Relaxed structures: amorphous SiO2/HfO2 with an oxide layer of 50% Gd and 50% Po

Each slab has the added oxide between SiO2 below and HfO2 above. Learned potentials melted, quenched and relaxed it. DFT then relaxed only its middle, for up to 12 steps.

A slab (Gd4Hf24O110Po4Si24), relaxed in r2SCAN:
166
Lattice="10.5 0 0 0 10.5 0 0 0 30" pbc="T T F"
O 6.931 1.698 5.419
O 6.355 4.455 5.648
O 7.755 9.486 5.643
O 8.863 3.273 5.768
O 6.727 7.056 5.918
O 9.401 7.14 6.006
Si 7.271 3.165 6.063
Si 6.895 0.259 6.22
O 5.298 10.439 6.223
O 0.881 2.665 6.256
O 4.234 6.1 6.333
Si 8.002 7.991 6.305
Si 5.842 5.8 6.464
O 1.516 6.285 6.472
O 3.029 1.208 6.841
Si 10.006 3.238 6.905
O 3.01 3.944 6.863
Si 10.464 6.344 7.012
Si 2.876 5.554 7.057
Si 2.219 2.569 7.175
Si 4.367 0.51 7.426
O 10.113 4.796 7.351
O 7.133 3.147 7.676
O 7.339 0.576 7.779
O 8.03 8.326 7.889
O 6.109 5.636 8.051
O 9.803 2.257 8.223
O 5.075 1.674 8.329
O 10.271 7.116 8.436
O 4.183 9.731 8.388
Si 6.678 1.872 8.546
O 2.779 5.827 8.656
O 1.797 2.549 8.755
Si 8.895 7.682 9.094
Si 0.355 2.164 9.406
Si 6.302 6.383 9.489
O 5.357 7.713 9.637
O 7.882 6.678 9.808
Si 4.146 8.863 9.797
O 0.339 0.661 9.953
O 2.771 7.941 10.048
O 7.026 1.944 10.124
O 9.401 8.841 10.097
Si 2.605 6.326 10.183
O 10.419 3.333 10.408
O 6.044 5.237 10.579
O 1.262 5.615 10.797
Si 9.964 10.127 10.869
O 4.189 9.847 11.062
O 3.712 5.875 11.297
Si 0.889 4.156 11.42
O 8.705 0.434 11.48
Si 7.546 1.553 11.637
Po 3.761 1.682 11.649
O 2.137 3.128 11.693
Si 5.016 4.993 11.792
O 4.869 3.384 11.87
O 0.551 9.786 12.002
O 8.223 2.79 12.418
O 6.286 0.888 12.471
O 10.496 4.213 12.769
O 6.236 8.647 12.835
O 5.486 5.678 13.171
O 2.859 1.137 13.369
Si 9.018 3.805 13.445
Gd 4.082 7.889 13.368
O 9.565 8.258 13.505
Si 0.487 8.99 13.459
Si 6.241 10.092 13.604
Po 0.789 1.737 13.73
O 1.953 8.4 13.683
O 8.174 5.06 13.79
Gd 7.639 7.129 13.851
O 3.13 6.034 14.267
O 4.789 10.148 14.343
O 0.326 10.377 14.475
O 7.468 10.176 14.628
O 9.596 2.865 14.708
O 4.551 3.059 14.788
Hf 4.758 4.929 15.111
O 5.288 7.261 15.288
O 1.528 2.198 15.514
Gd 3.784 1.269 15.622
O 0.594 5.403 15.886
O 8.176 7.465 15.883
O 0.29 8.027 15.875
Gd 9.155 9.52 15.887
Po 2.049 6.837 15.978
O 6.183 4.795 16.447
O 3.28 5.055 16.599
Hf 0.017 3.368 16.68
O 9.028 4.648 17.023
Hf 9.698 6.675 17.072
Po 5.691 8.165 17.091
O 3.731 10.185 17.241
O 9.635 1.965 17.772
O 9.112 8.647 17.903
O 1.53 3.62 18.047
Si 3.033 4.342 18.029
Hf 7.255 4.508 18.032
O 1.12 6.771 18.044
O 4.041 3.057 18.066
O 4.291 7.208 18.111
O 6.834 6.818 18.215
O 6.837 2.538 18.325
Si 3.139 10.377 18.764
O 2.096 1.098 18.911
O 9.04 6.306 18.988
O 3.147 5.313 19.318
O 2.471 9.025 19.351
Hf 8.096 8.16 19.507
O 4.588 0.481 19.555
Hf 8.658 1.817 19.557
O 5.832 4.66 19.604
O 6.013 8.65 19.609
Hf 5.209 2.752 19.674
O 8.517 3.806 19.763
Hf 1.941 7.141 19.835
O 7.952 10.246 19.861
Hf 5.291 6.583 19.965
Hf 1.636 2.663 20.091
O 0.721 4.455 20.391
Hf 9.54 5.296 20.61
O 10.39 1.9 20.688
Hf 6.047 10.331 20.672
O 6.783 1.801 20.776
O 3.536 2.566 20.837
O 0.132 7.189 20.806
O 7.185 6.923 20.886
O 3.701 7.281 20.893
O 1.858 0.637 22.489
O 5.361 0.637 22.488
O 8.856 0.631 22.486
O 1.853 5.886 22.487
O 5.359 5.888 22.484
O 8.862 5.881 22.485
O 1.859 3.162 22.677
O 5.358 3.163 22.675
O 8.858 3.157 22.681
O 1.858 8.412 22.678
O 5.358 8.414 22.676
O 8.86 8.408 22.678
Hf 0.109 2.043 22.97
Hf 3.608 2.046 22.97
Hf 7.107 2.044 22.971
Hf 0.108 7.292 22.971
Hf 3.607 7.298 22.967
Hf 7.107 7.295 22.966
Hf 1.858 4.63 24.069
Hf 5.358 4.631 24.066
Hf 8.858 4.629 24.069
Hf 1.859 9.879 24.07
Hf 5.359 9.88 24.069
Hf 8.858 9.877 24.069
O 0.106 0.669 24.441
O 3.608 0.671 24.441
O 7.109 0.671 24.445
O 0.105 5.919 24.446
O 3.606 5.921 24.437
O 7.108 5.922 24.437
O 0.109 3.478 24.496
O 3.609 3.481 24.495
O 7.105 3.481 24.496
O 0.109 8.728 24.497
O 3.609 8.729 24.497
O 7.107 8.729 24.492

A slab (Gd4Hf24O110Po4Si24), relaxed in r2SCAN:
166
Lattice="10.5 0 0 0 10.5 0 0 0 30" pbc="T T F"
O 0.493 5.216 5.371
O 2.573 7.153 5.559
O 10.473 7.84 5.814
O 10.097 2.412 5.974
Si 1.056 6.641 5.996
O 5.292 7.533 6.078
O 3.752 9.564 6.111
O 7.954 8.522 6.224
Si 0.107 3.94 6.363
O 7.368 5.939 6.438
Si 3.743 7.962 6.411
O 5.491 1.182 6.577
Si 6.806 7.455 6.694
O 10.063 10.273 6.701
O 2.925 1.389 6.85
Si 9.496 8.738 6.766
Si 4.159 0.345 7.003
O 8.011 1.134 7.111
Si 9.605 1.288 7.082
O 1.523 3.655 7.067
O 6.892 3.44 7.231
O 9.396 4.462 7.3
Si 6.64 1.864 7.508
Si 7.82 4.749 7.464
O 1.114 6.364 7.588
Si 2.595 2.684 7.74
O 3.295 7.754 7.975
O 3.906 3.559 8.059
O 6.683 7.696 8.306
O 9.544 8.254 8.327
O 5.128 5.672 8.527
O 4.412 10.347 8.539
O 10.08 1.79 8.576
Si 2.109 6.927 8.72
O 7.615 5.301 8.982
O 6.284 1.548 9.074
O 2.072 2.208 9.176
Si 4.027 4.717 9.18
Si 6.416 6.373 9.19
O 8.016 10.109 9.334
O 2.72 5.604 9.451
Si 9.06 8.938 9.691
Si 0.563 2.361 9.766
O 1.396 7.816 9.855
Si 6.991 0.52 10.161
Si 4.328 10.183 10.162
O 0.121 3.808 10.255
O 10.27 9.723 10.349
O 4.505 4.046 10.583
O 5.852 9.984 10.639
O 8.531 7.838 10.743
O 3.617 8.813 10.651
O 6.212 6.624 10.78
O 3.721 0.886 11.111
O 0.694 1.444 11.113
Si 2.193 8.287 11.195
O 7.602 1.155 11.518
Si 0.319 10.482 11.636
Si 7.526 7.048 11.738
O 2.418 6.945 12.033
O 1.521 9.465 12.098
Gd 10.017 4.478 12.18
Po 5.415 4.322 12.339
O 8.147 5.695 12.288
Si 3.974 1.161 12.709
O 9.733 0.17 12.81
Si 8.512 1.301 12.91
O 4.912 2.504 12.903
O 9.036 2.804 12.891
O 6.929 8.024 12.895
O 4.028 5.401 13.312
O 4.794 10.384 13.274
O 1.288 4.977 13.442
Si 2.474 6.029 13.371
O 2.643 1.436 13.623
Po 5.139 8.449 13.833
O 7.858 0.974 14.36
O 2.459 7.165 14.518
O 6.078 9.059 15.439
Po 2.611 1.193 15.718
O 4.587 1.216 15.771
O 10.436 2.461 15.933
O 4.64 6.949 15.852
Si 3.057 7.306 16.095
Po 9.17 0.964 16.189
O 2.879 8.868 16.523
O 2.546 2.969 16.593
O 7.605 2.117 16.849
Gd 0.798 4.411 16.849
O 2.321 6.13 16.976
Hf 6.038 0.819 17.14
O 7.496 6.458 17.076
Hf 6.096 7.727 17.133
O 7.109 9.673 17.371
O 4.52 0.827 18.438
O 9.365 0.811 18.377
O 9.571 4.382 18.456
O 4.527 7.58 18.507
O 1.702 0.821 18.707
O 1.669 4.417 18.831
O 4.312 4.492 18.83
Gd 2.982 9.485 18.821
O 9.416 7.919 18.867
O 6.938 1.026 19.032
Gd 3.072 2.63 18.988
O 7.055 4.334 18.96
Hf 8.235 6.111 19.034
O 1.75 7.697 19.026
Hf 8.234 2.686 19.132
O 6.964 7.887 19.081
Hf 3.047 6.069 19.154
Hf 8.269 9.595 19.204
Hf 0.533 0.85 20.346
O 9.782 2.577 20.379
Hf 0.374 4.361 20.401
Hf 5.629 4.374 20.4
Hf 0.343 7.884 20.383
O 4.529 9.573 20.447
Hf 5.564 0.825 20.485
O 9.754 6.042 20.494
Hf 5.548 7.823 20.472
O 9.773 9.754 20.531
O 4.589 2.56 20.584
O 4.433 6.158 20.704
O 7.015 6.101 20.823
O 1.745 9.644 20.849
O 1.751 2.597 20.855
O 7.107 2.665 20.881
O 1.792 5.984 20.865
O 7.05 9.663 20.877
O 0.615 0.859 22.507
O 5.864 0.862 22.511
O 0.616 4.361 22.503
O 5.864 4.366 22.513
O 0.613 7.86 22.504
O 5.864 7.862 22.514
O 3.144 0.859 22.71
O 8.394 0.858 22.697
O 3.145 4.357 22.707
O 8.394 4.359 22.698
O 3.144 7.86 22.709
O 8.391 7.856 22.705
Hf 2.031 2.608 22.992
Hf 7.279 2.608 22.988
Hf 2.032 6.108 22.989
Hf 7.277 6.106 22.996
Hf 2.031 9.608 22.992
Hf 7.279 9.608 22.991
Hf 4.618 0.858 24.099
Hf 9.865 0.856 24.089
Hf 4.617 4.358 24.099
Hf 9.867 4.356 24.088
Hf 4.617 7.859 24.1
Hf 9.868 7.855 24.09
O 0.662 2.611 24.463
O 3.472 2.609 24.524
O 5.914 2.612 24.465
O 8.721 2.606 24.512
O 0.663 6.106 24.46
O 3.471 6.109 24.52
O 5.914 6.109 24.475
O 8.722 6.104 24.518
O 0.664 9.605 24.463
O 3.473 9.609 24.523
O 5.916 9.611 24.469
O 8.722 9.609 24.513

A slab (Gd4Hf24O110Po4Si24), relaxed in r2SCAN:
166
Lattice="10.5 0 0 0 10.5 0 0 0 29" pbc="T T F"
O 1.396 0.926 5.065
O 4.021 1.155 5.106
O 2.792 8.955 5.111
O 6.609 2.054 5.26
O 0.823 3.657 5.37
Si 2.76 0.124 5.525
O 9.337 1.757 5.512
O 4.731 3.863 5.635
O 4.261 6.503 5.561
Si 0.438 2.083 5.755
Si 5.057 2.26 5.793
Si 2.963 7.455 5.942
O 1.676 6.366 5.959
O 9.622 5.495 6.171
Si 7.914 2.068 6.265
Si 0.707 5.04 6.308
Si 5.08 5.308 6.36
O 6.716 5.609 6.372
Si 8.201 5.135 6.941
O 8.079 3.522 6.969
O 2.84 0.066 7.144
O 0.707 1.94 7.337
O 5.08 1.998 7.405
O 3.342 8.028 7.419
O 7.493 1.018 7.456
O 5.368 9.921 7.719
O 1.086 4.467 7.821
O 4.499 5.243 7.889
Si 3.788 9.513 7.912
Si 6.01 0.874 8.135
O 8.447 5.785 8.398
Si 0.792 3.009 8.54
O 8.77 8.442 8.656
O 2.168 2.645 9.378
Si 8.78 7.002 9.395
Po 9.535 10.265 9.435
O 10.041 3.015 9.516
Si 4.434 5.264 9.496
O 3.479 9.451 9.517
O 6.243 1.115 9.671
O 1.056 10.171 9.656
O 4.653 3.676 9.864
O 10.24 6.587 9.917
O 5.461 6.423 9.952
Si 3.394 2.796 10.416
O 3.116 5.538 10.397
Si 2.2 9.385 10.555
O 7.816 7.041 10.698
O 8.694 1.198 10.757
O 1.725 7.857 10.932
O 4.068 1.416 10.95
Si 9.554 2.55 11.019
O 9.533 9.249 11.13
Si 5.683 1.246 11.175
Si 6.368 6.662 11.271
Si 0.545 6.794 11.277
O 8.535 3.701 11.587
O 2.835 3.392 11.848
O 1.08 5.384 11.835
Si 2.668 5.06 11.938
O 6.092 10.384 11.897
O 0.235 2.225 12.034
O 6.215 2.534 11.992
O 6.375 5.222 11.994
O 2.463 10.019 12.001
O 5.894 7.826 12.306
Si 7.112 3.847 12.359
O 10.133 7.283 12.554
Si 9.569 8.815 12.678
Si 6.457 9.222 12.947
Gd 1.989 1.305 13.158
O 3.36 5.595 13.245
O 8.059 8.987 13.254
O 0.116 9.521 13.677
O 7.314 3.867 13.959
Po 1.921 8.224 14.181
Po 9.081 2.129 14.302
O 3.88 1.654 14.433
O 6 9.703 14.408
O 0.518 1.868 14.727
Po 4.4 3.612 14.905
O 2.219 10.095 15.001
O 8.576 0.461 15.264
O 3.708 8.016 15.405
O 8.327 7.252 15.503
O 0.967 7.299 15.634
O 5.296 5.726 15.712
Gd 4.326 10.271 15.804
Gd 7.506 5.091 15.876
Hf 7.771 9.174 15.861
O 8.86 3.051 16.046
O 2.79 3.641 16.047
Si 4.754 7.122 16.276
Gd 0.374 0.351 16.422
O 5.634 2.906 16.383
O 5.999 8.208 16.401
O 9.55 9.13 16.748
O 9.413 5.285 16.902
Hf 9.904 7.171 16.857
O 0.773 2.236 17.663
O 7.371 9.873 17.828
Hf 9.661 3.501 17.921
O 4.438 7.093 17.883
O 1.478 9.748 17.859
Hf 2.444 3.393 17.981
O 4.615 9.854 17.964
O 7.396 4.274 18.077
O 0.95 4.703 18.086
O 4.199 4.535 18.214
O 7.779 7.109 18.286
Hf 5.687 3.174 18.433
Hf 6.089 8.346 18.523
O 3.738 1.978 18.629
O 8.823 1.888 18.8
O 0.039 7.311 18.815
Hf 7.91 0.377 19.544
O 6.14 1.543 19.479
Hf 0.99 9.012 19.496
Hf 4.356 0.362 19.628
Hf 7.554 5.644 19.617
Hf 0.897 5.742 19.741
Hf 4.108 5.949 19.666
O 2.412 7.085 19.798
O 9.478 4.711 19.922
O 5.896 6.903 19.964
O 2.523 4.446 20.115
O 5.954 4.388 20.139
O 6.076 9.618 20.149
O 9.591 9.705 20.082
O 2.702 9.784 20.22
O 0.796 0.409 21.776
O 4.306 0.409 21.778
O 7.796 0.409 21.779
O 0.801 5.66 21.776
O 4.304 5.658 21.777
O 7.798 5.66 21.777
O 0.801 3.129 21.965
O 4.303 3.128 21.967
O 7.805 3.129 21.969
O 0.796 8.38 21.979
O 4.3 8.38 21.976
O 7.794 8.378 21.978
Hf 2.552 4.243 22.254
Hf 6.053 4.246 22.254
Hf 9.552 4.244 22.255
Hf 2.548 9.491 22.26
Hf 6.048 9.496 22.265
Hf 9.545 9.492 22.262
Hf 0.799 1.656 23.359
Hf 4.3 1.657 23.361
Hf 7.8 1.658 23.363
Hf 0.797 6.903 23.365
Hf 4.299 6.904 23.365
Hf 7.795 6.903 23.366
O 2.549 0.357 23.732
O 6.049 0.361 23.741
O 9.546 0.358 23.735
O 2.548 5.604 23.732
O 6.049 5.606 23.736
O 9.549 5.606 23.734
O 2.549 2.799 23.779
O 6.051 2.804 23.78
O 9.553 2.802 23.785
O 2.548 8.047 23.788
O 9.544 8.048 23.79
O 6.045 8.05 23.794

A slab (Gd4Hf24O110Po4Si24), relaxed in r2SCAN:
166
Lattice="10.5 0 0 0 10.5 0 0 0 29" pbc="T T F"
O 1.267 0.123 5.149
O 6.557 0.323 5.344
O 2.345 2.781 5.321
O 0.49 7.967 5.254
O 9.202 10.196 5.39
O 3.813 0.568 5.461
O 9.549 5.747 5.642
Si 0.176 9.542 5.721
Si 2.338 1.19 5.779
O 1.743 5.409 5.806
O 5.148 8.707 5.75
O 7.135 4.186 5.967
O 4.388 4.452 6.034
Si 0.481 6.482 6.039
Si 5.132 10.328 6.006
O 7.004 6.656 6.063
Si 2.765 4.144 6.176
Si 8.097 5.47 6.343
Si 7.849 10.387 6.274
Si 6.256 7.944 6.681
Si 5.749 4.013 6.858
O 7.51 8.94 6.945
O 0.181 9.492 7.335
O 1.971 1.234 7.362
O 5.652 2.505 7.412
O 7.8 0.941 7.536
O 5.297 0.058 7.632
O 0.517 6.892 7.613
O 2.685 3.723 7.747
O 8.501 5.274 7.918
O 5.387 7.601 8.012
Si 6.307 1.23 8.183
O 5.978 4.854 8.248
Si 0.326 8.301 8.404
Si 2.272 2.344 8.492
O 0.634 2.638 8.846
Si 7.363 5.253 9.244
O 1.791 8.376 9.165
Si 5.753 7.841 9.545
O 9.716 8.147 9.582
O 6.26 1.451 9.805
O 6.815 9.052 9.885
O 2.695 2.215 10.038
O 6.438 6.469 10.039
O 7.243 3.87 10.205
O 4.367 8.39 10.157
Si 0.904 2.903 10.384
O 8.736 5.756 10.377
Si 2.771 8.301 10.432
Si 9.354 7.154 10.845
Si 6.446 2.663 10.882
O 1.021 4.389 10.857
O 2.825 6.876 11.3
Si 7.492 9.373 11.32
O 0.495 1.78 11.443
O 2.386 9.487 11.417
O 4.96 3.112 11.458
O 8.591 10.493 11.47
O 8.207 7.954 11.815
Gd 2.59 0.976 11.9
O 0.03 7.007 11.965
O 7.267 2.355 12.289
O 6.286 9.684 12.375
O 4.55 5.422 12.725
Si 3.645 6.775 12.677
Si 4.275 3.804 12.755
Gd 0.776 5.072 12.804
Gd 9.324 1.35 12.933
O 2.732 3.337 12.979
O 9.566 3.565 12.976
Po 7.796 4.491 13.105
O 4.45 8.07 13.254
O 4.174 0.43 13.407
Si 5.076 9.606 13.407
O 2.423 6.482 13.749
O 1.373 1.155 13.907
O 9.2 5.841 13.868
O 4.876 3.163 14.132
Po 9.375 7.793 14.176
O 1.748 9.007 14.252
Si 1.965 7.533 14.934
O 5.741 9.615 14.938
O 8.241 0.934 14.968
Hf 3.125 2.301 14.99
O 7.489 3.898 14.96
Si 1.389 10.419 14.966
O 0.453 7.076 15.325
Gd 6.391 2.062 15.366
O 7.964 7.531 15.634
O 10.451 10.271 15.649
O 2.604 0.403 15.894
O 2.47 3.826 15.862
O 3.147 7.488 15.984
Po 5.745 7.973 16.094
O 4.405 1.998 16.554
Po 8.984 0.432 16.983
O 9.81 2.35 17.37
O 7.112 2.321 17.505
O 6.964 8.754 17.526
O 4.52 9.017 17.499
O 4.385 5.683 17.632
O 9.641 8.857 17.637
O 7.121 5.58 17.733
O 9.629 5.557 17.652
Hf 3.071 4.009 17.791
O 1.882 5.688 17.781
O 1.959 9.102 17.843
Hf 3.098 0.332 17.906
O 2.107 2.107 17.889
Hf 8.493 3.902 17.99
Hf 8.509 7.239 18.009
Hf 3.129 7.332 18.079
O 10.043 0.405 19.033
O 4.724 3.643 19.048
O 4.708 0.47 19.093
Hf 6.003 2.047 19.209
Hf 0.599 2.12 19.2
Hf 5.743 5.547 19.163
Hf 0.515 5.581 19.238
Hf 0.482 9.078 19.212
Hf 5.861 9.144 19.243
O 9.891 3.802 19.45
O 4.687 7.391 19.433
O 9.895 7.288 19.512
O 1.942 3.918 19.625
O 7.218 7.396 19.649
O 1.966 0.335 19.687
O 7.133 0.296 19.662
O 7.227 3.816 19.652
O 1.897 7.339 19.707
O 0.786 2.092 21.308
O 6.032 2.098 21.313
O 0.778 5.596 21.312
O 6.03 5.592 21.298
O 0.779 9.087 21.314
O 6.033 9.088 21.307
O 3.31 2.09 21.507
O 8.559 2.095 21.501
O 3.304 5.592 21.5
O 8.557 5.595 21.511
O 3.307 9.09 21.501
O 8.558 9.096 21.514
Hf 2.195 0.341 21.793
Hf 7.446 0.345 21.797
Hf 2.194 3.841 21.791
Hf 7.443 3.845 21.792
Hf 2.189 7.342 21.795
Hf 7.445 7.344 21.792
Hf 4.778 2.092 22.896
Hf 10.03 2.094 22.89
Hf 4.78 5.591 22.883
Hf 10.028 5.593 22.899
Hf 4.779 9.089 22.889
Hf 10.03 9.093 22.901
O 0.823 0.343 23.264
O 3.632 0.34 23.32
O 6.072 0.341 23.265
O 8.883 0.35 23.325
O 0.823 3.845 23.263
O 3.632 3.843 23.317
O 6.072 3.848 23.264
O 8.881 3.842 23.32
O 0.822 7.344 23.273
O 3.631 7.341 23.316
O 6.071 7.338 23.259
O 8.88 7.345 23.326

A slab (Gd4Hf24O110Po4Si24), relaxed in r2SCAN:
166
Lattice="10.5 0 0 0 10.5 0 0 0 30" pbc="T T F"
O 7.506 3.908 5.406
O 5.923 6.235 5.596
O 10.264 2.8 5.683
Si 8.931 3.667 6.192
O 4.933 3.802 6.239
Si 6.281 4.722 6.167
O 3.517 6.931 6.225
O 5.306 8.948 6.238
O 1.143 0.468 6.314
O 2.437 2.69 6.32
O 4.754 1.205 6.531
O 9.44 5.187 6.502
Si 5.055 7.336 6.461
Si 0.943 2.064 6.599
O 1.452 8.335 6.72
Si 3.985 2.627 6.868
O 1.377 5.684 7.045
Si 2.263 7.018 7.228
Si 4.836 10.209 7.196
Si 1.723 9.815 7.298
O 8.547 2.899 7.575
O 3.308 9.922 7.624
O 6.855 5.044 7.656
Si 10.419 5.594 7.723
O 5.298 7.05 8.049
O 0.447 2.175 8.168
O 3.798 2.827 8.473
O 10.167 6.987 8.5
O 5.816 10.239 8.502
Si 6.586 6.3 8.641
O 7.691 7.498 8.706
O 1.031 9.946 8.72
Si 9.658 3 8.754
O 2.628 7.058 8.808
O 10.247 4.505 8.906
Si 9.089 7.407 9.567
O 3.793 5.109 9.708
Si 3.49 3.547 9.856
O 8.891 2.787 10.133
Si 5.932 10.194 10.114
O 6.471 5.693 10.154
Si 2.981 6.415 10.237
Si 0.416 9.835 10.231
O 1.912 3.286 10.27
O 9.786 8.66 10.256
O 7.164 0.668 10.561
O 8.944 6.248 10.684
O 6.366 8.732 10.68
O 4.514 0.127 10.792
O 9.894 0.494 10.796
O 4.317 3.079 11.174
O 1.715 5.728 11.167
O 3.638 7.384 11.288
O 1.632 9.747 11.312
Si 7.546 5.791 11.363
Si 1.382 4.168 11.544
Si 8.435 0.458 11.563
Si 8.911 3.211 11.688
O 10.372 3.844 12.02
O 7.804 4.343 12.067
Po 3.109 0.511 12.19
Si 6.844 8.519 12.23
O 7.243 6.95 12.443
O 8.106 9.592 12.411
O 8.563 1.834 12.492
Si 3.989 3.575 12.741
O 2.312 3.667 12.785
O 4.472 5.017 13.225
O 5.609 8.769 13.19
Gd 3.123 6.799 13.334
O 4.45 2.261 13.54
O 3.412 9.882 13.781
O 1.101 6.365 14.167
O 6.644 0.499 14.518
Hf 5.268 9.646 14.928
Po 10.059 5.538 15.05
Po 6.233 2.359 15.207
O 3.749 7.504 15.328
O 6.609 8.28 15.614
O 9.199 7.314 15.674
O 4.742 1.244 16.02
O 1.351 0.946 16.368
O 7.598 4.805 16.353
Si 7.97 8.051 16.445
O 7.894 2.071 16.465
O 0.548 4.658 16.503
Gd 9.693 0.814 16.779
Po 5.891 5.712 16.78
Si 3.303 8.047 16.765
O 4.046 9.543 16.758
O 4.989 3.849 16.866
Hf 3.094 0.897 17.083
O 8.547 9.432 17.075
O 1.789 8.328 17.28
O 7.485 7.344 17.855
O 4.205 7.358 17.945
Gd 8.025 3.443 18.327
O 9.935 2.246 18.435
O 3.008 2.337 18.484
Gd 1.042 3.888 18.582
O 6.123 2.226 18.795
O 6.161 5.069 18.782
O 3.045 4.944 18.892
O 9.637 4.947 18.901
O 2.885 10.34 18.889
O 9.952 10.286 18.89
Hf 4.594 3.546 19.062
Hf 1.134 9.022 19.081
O 6.321 9.808 19.1
Hf 8.278 8.921 19.186
Hf 4.498 8.922 19.337
O 10.132 7.782 19.41
O 2.506 7.967 19.994
Hf 6.374 1.023 20.394
Hf 9.885 1.207 20.388
O 8.11 2.12 20.389
Hf 9.672 6.097 20.431
Hf 2.777 1.174 20.519
O 1.124 2.311 20.49
Hf 3.036 6.133 20.461
Hf 6.438 6.101 20.537
O 4.903 7.391 20.495
O 7.923 7.41 20.481
O 4.504 2.208 20.652
O 1.118 5.337 20.783
O 4.675 4.846 20.91
O 1.127 10.218 20.885
O 4.518 10.182 20.943
O 8.187 10.155 20.867
O 8.044 4.902 20.976
O 2.858 0.855 22.575
O 6.359 0.859 22.575
O 9.859 0.854 22.576
O 2.857 6.103 22.559
O 6.354 6.107 22.558
O 9.861 6.103 22.562
O 2.858 3.573 22.759
O 6.359 3.578 22.762
O 9.862 3.573 22.757
O 2.857 8.828 22.766
O 6.359 8.832 22.769
O 9.857 8.828 22.766
Hf 1.11 4.69 23.041
Hf 4.608 4.689 23.04
Hf 8.111 4.689 23.038
Hf 1.108 9.942 23.058
Hf 4.608 9.942 23.057
Hf 8.109 9.943 23.059
Hf 2.857 7.349 24.148
Hf 6.357 7.35 24.148
Hf 9.858 7.351 24.149
Hf 2.858 2.105 24.157
Hf 6.36 2.107 24.157
Hf 9.861 2.107 24.156
O 1.111 0.808 24.534
O 4.609 0.808 24.532
O 8.109 0.81 24.534
O 1.111 6.054 24.517
O 4.606 6.052 24.516
O 8.106 6.055 24.512
O 1.108 3.252 24.575
O 4.607 3.25 24.573
O 8.112 3.252 24.572
O 1.106 8.495 24.579
O 4.606 8.494 24.577
O 8.109 8.495 24.581
